Relaxed crystal structures

Bi2O3 (Fd-3m), relaxed in r2SCAN:
{"group": "Fd-3m", "origin": 1, "cell": {"a": 11.318}, "sites": [["Bi", "32e", 0.8801, 0.8801, 0.8801], ["O", "48f", 0.197, 0, 0]]}

Bi2MgO4 (P42/mbc), relaxed in r2SCAN:
{"group": "P4_2/mbc", "cell": {"a": 8.553, "c": 6.183}, "sites": [["Mg", "4d", 0, 0.5, 0.25], ["Bi", "8h", 0.1697, 0.1612, 0], ["O", "8g", 0.673, 0.173, 0.25], ["O", "8h", 0.0915, 0.6392, 0]]}

Bi2Mg6O9 (P-3), relaxed in r2SCAN:
{"group": "P-3", "cell": {"a": 5.243, "c": 9.765}, "sites": [["Bi", "2d", "1/3", "2/3", 0.3698], ["Mg", "6g", 0.3359, 0.0148, 0.1245], ["O", "6g", 0.331, 0.3537, 0.2406], ["O", "2d", "1/3", "2/3", -0.0061], ["O", "1a", 0, 0, 0]]}

Bi2Mg3O6 (C2/m), relaxed in r2SCAN:
{"group": "C2/m", "cell": {"a": 5.352, "b": 9.129, "c": 7.976, "beta": 95.87}, "sites": [["Mg", "2a", 0, 0, 0], ["Mg", "4g", 0, 0.322, 0], ["Bi", "4i", 0.7169, 0, 0.3018], ["O", "4i", 0.3842, 0, 0.1521], ["O", "8j", 0.8429, 0.1554, 0.1388]]}

Bi2MgO4 (P4/ncc), relaxed in r2SCAN:
{"group": "P4/ncc", "origin": 2, "cell": {"a": 8.644, "c": 5.803}, "sites": [["Mg", "4c", 0.25, 0.25, 0.0137], ["Bi", "8f", 0.9204, 0.0796, 0.25], ["O", "16g", 0.0528, 0.3586, 0.0909]]}
